Relaxed structures: amorphous In92Ge8 oxide

A learned potential made each cell by melting and quenching, and DFT then relaxed it at 0 K.

A cell of the glass, with its volume free (Ge3In36O60), relaxed in r2SCAN+rVV10:
99
Lattice="10.9752 0 0 0 10.9752 0 0 0 10.9752" pbc="T T T"
O 1.76 3.361 0.12
O 6.724 3.897 0.465
O 7.329 10.001 0.548
O 1.137 7.535 0.921
In 0.499 9.738 0.866
O 9.186 4.431 0.989
O 4.072 8.404 1.024
In 5.277 10.014 1.147
In 8.549 0.565 1.191
O 1.512 0.89 1.247
In 0.178 2.682 1.235
In 10.467 6.222 1.17
O 6.588 7.024 1.242
In 2.71 4.475 1.563
In 5.439 2.75 1.895
In 7.433 5.295 1.908
In 7.944 8.43 2.019
O 4.688 0.704 2.279
O 9.726 9.605 2.338
O 9.959 1.528 2.357
O 0.57 4.602 2.472
In 2.708 7.881 2.454
O 1.666 9.663 2.642
O 7.35 1.678 2.692
O 3.397 2.912 2.704
O 9.016 6.661 2.693
O 3.104 5.92 2.907
O 6.412 9.606 2.947
In 2.688 0.902 3.027
O 6.037 4.423 3.174
In 6.161 0.546 4.004
In 4.846 6.018 3.983
In 10.947 9.717 4.065
In 9.099 1.907 4.195
Ge 0.34 4.409 4.239
O 6.676 7.057 4.173
O 4.015 8.041 4.204
O 0.232 2.691 4.537
O 1.726 0.148 4.751
O 9.728 4.892 4.813
In 8.514 6.565 4.834
In 5.893 8.849 4.933
O 5.344 2.211 4.982
O 1.246 8.259 4.996
O 4.479 10.653 5.068
O 9.983 0.263 5.229
O 1.425 5.314 5.3
O 9.648 8.22 5.448
In 2.904 9.382 5.399
O 7.318 10.331 5.35
O 8.089 2.73 5.782
O 4.648 5.129 5.855
In 6.243 3.757 5.98
In 0.741 1.329 6.224
O 2.591 2.312 6.424
In 2.879 4.331 6.433
In 0.338 7.055 6.351
In 4.361 1.249 6.549
O 7.546 5.46 6.483
In 8.876 9.917 6.604
O 5.358 8.216 6.828
In 9.179 4.051 6.969
O 2.84 9.966 7.439
O 10.554 5.539 7.491
O 0.144 10.522 7.544
O 10.557 2.578 7.564
O 5.543 0.184 7.82
In 6.6 6.918 7.816
O 5.307 2.961 7.885
O 8.566 7.893 8.026
O 0.874 7.89 8.277
O 2.529 4.732 8.442
Ge 1.396 9.594 8.405
O 8.492 10.847 8.398
In 4.676 9.395 8.538
In 10.21 0.94 9.07
O 1.406 1.566 9.059
O 8.517 4.478 9.093
In 0.818 3.638 9.164
In 9.594 6.403 9.151
O 3.642 7.728 9.241
O 5.849 5.686 9.251
In 5.918 1.406 9.425
In 4.428 4.24 9.425
O 6.316 8.446 9.503
In 8.27 9.233 9.766
In 2.027 6.745 9.918
O 1.7 9.953 10.078
O 0.297 5.546 10.185
O 4.536 10.864 10.3
O 7.728 1.761 10.419
O 10.075 2.664 10.364
In 2.766 1.123 10.539
Ge 8.346 3.504 10.587
O 4.484 2.527 10.692
In 5.139 7.075 10.717
O 9.917 10.616 10.73
O 9.266 7.589 10.868
O 3.586 5.541 10.965

A cell of the glass, with its volume free (Ge3In36O60), relaxed in r2SCAN+rVV10:
99
Lattice="10.9958 0 0 0 10.9958 0 0 0 10.9958" pbc="T T T"
In 2.838 4.436 0.055
In 5.257 6.76 0.088
In 0.168 10.324 0.093
O 0.77 4.44 0.312
In 7.626 4.402 0.345
O 5.075 0.136 0.634
O 2.242 10.789 0.729
In 9.098 1.858 0.773
In 8.751 7.432 0.85
O 3.005 2.611 1.031
O 7.144 2.582 1.113
O 7.98 10.953 1.191
O 4.43 5.166 1.264
In 3.967 9.456 1.43
O 10.605 0.707 1.68
O 7.392 5.957 1.732
O 9.517 3.837 1.88
Ge 0.047 4.669 1.909
O 10.588 6.429 1.876
O 2.457 7.15 1.903
O 0.253 9.138 1.907
O 5.248 7.84 2.008
In 6.28 0.978 2.162
Ge 0.869 7.58 2.409
O 8.505 8.515 2.543
In 1.382 10.965 2.712
In 3.118 2.988 2.995
In 4.176 6.329 2.992
In 9.305 10.387 2.988
O 1.365 4.517 3.073
O 2.938 9.663 3.334
O 5.617 10.233 3.25
In 6.673 8.501 3.496
O 4.881 1.861 3.64
In 7.851 5.447 3.649
O 7.947 0.886 3.666
O 2.067 1.5 3.895
O 7.151 3.593 4.137
O 3.896 4.502 4.217
O 0.68 7.53 4.168
O 10.897 10.694 4.315
O 6.124 6.608 4.38
In 4.224 0.069 4.616
O 9.807 2.767 4.673
Ge 8.144 2.227 4.761
O 3.366 7.008 4.909
O 9.349 5.797 4.958
O 8.249 8.923 5.044
In 1.985 5.29 5.074
In 2.1 8.687 5.213
In 0.463 1.461 5.289
In 5.361 3.274 5.274
In 9.995 7.68 5.618
O 1.191 3.441 5.759
O 2.588 10.589 5.784
O 7.018 1.993 6.162
In 4.976 6.419 6.2
In 10.269 4.363 6.313
O 5.458 10.327 6.257
O 4.089 2.144 6.517
O 0.638 6.069 6.505
O 0.429 8.855 6.682
In 7.233 9.299 6.772
O 6.009 4.648 6.86
O 3.313 5.074 7.014
O 9.425 2.479 7.128
O 1.023 1.168 7.395
In 2.347 2.936 7.461
O 3.143 8.293 7.519
In 5.477 0.95 7.629
O 6.014 7.626 7.587
O 8.824 8.065 7.629
In 2.082 10.33 7.732
O 8.892 5.111 7.855
In 7.744 3.345 7.962
In 2.199 6.508 8.148
O 0.638 3.66 8.524
In 4.849 4.257 8.649
O 6.709 10.314 8.607
In 10.512 1.874 8.734
In 10.611 8.405 8.655
In 4.769 9.038 8.739
O 3.854 0.027 8.784
In 7.658 6.655 8.758
O 6.108 2.514 8.86
O 0.562 6.714 9.345
O 0.988 9.785 9.318
O 3.315 2.921 9.387
In 10.471 4.943 9.63
O 3.612 5.757 9.622
O 6.34 5.273 9.819
O 9.676 0.55 10.03
O 9.059 3.23 10.013
O 8.898 5.966 10.432
O 7.012 7.994 10.427
In 7.789 10.05 10.36
O 9.605 8.895 10.52
In 3.564 1.137 10.646
O 4.115 8.43 10.557
